Relaxed point defects in Zr2Sc2C3 (C2/m)

Each is one defect in a periodic cell, named by the atoms that it adds and removes. Nearby atoms may have rearranged, and its site needn't be the most stable one. Unless it was free, the lattice is the bulk crystal's, which may come from another functional.

One interstitial H atom (C18HSc12Zr12, net moment 1.2 μB), relaxed in r2SCAN with the lattice free:
43
Lattice="-4.5274 -4.9952 -5.6203 9.0547 0 11.2405 -2.0513 9.9903 11.3442" pbc="T T T"
C -2.541 -1.673 -1.403
Zr -1.501 -1.671 0.613
C -2.984 0.001 1.407
Sc 1.165 -0.012 2.046
Sc 1.16 -3.334 2.054
Sc -4.379 1.662 2.103
H -0.499 1.662 2.812
Sc -2.163 -0.012 3.579
C 2.001 -3.334 4.216
C 1.986 0.001 4.218
C -3.546 1.662 4.272
Zr 0.504 -1.671 5.011
Zr 0.515 1.662 5.02
Zr -5.046 3.326 5.065
C -1.01 -0.005 5.642
C -1.01 3.329 5.642
Zr 3.026 -0.001 6.233
Zr -2.53 4.993 6.283
C 1.529 1.662 7.029
Sc 5.692 -1.66 7.666
Sc 0.144 3.325 7.723
Sc 2.369 1.662 9.191
Sc -3.197 6.657 9.245
C 0.972 3.328 9.892
Zr 5.031 -0.001 10.631
Zr -0.519 4.993 10.685
C 3.516 1.662 11.276
C -2.037 6.657 11.313
Zr 7.542 1.662 11.844
Zr 1.997 3.326 11.904
Zr 2.002 6.657 11.902
C 6.071 3.322 12.647
C 0.507 4.99 12.697
C 0.507 8.323 12.697
Sc 4.672 4.993 13.343
Sc 6.892 3.335 14.819
Sc 1.334 4.993 14.866
Sc 1.334 8.32 14.866
C 5.499 4.99 15.512
Zr 4.004 6.657 16.307
C 2.488 4.99 16.947
C 2.488 8.324 16.947
C 5.025 6.657 18.316
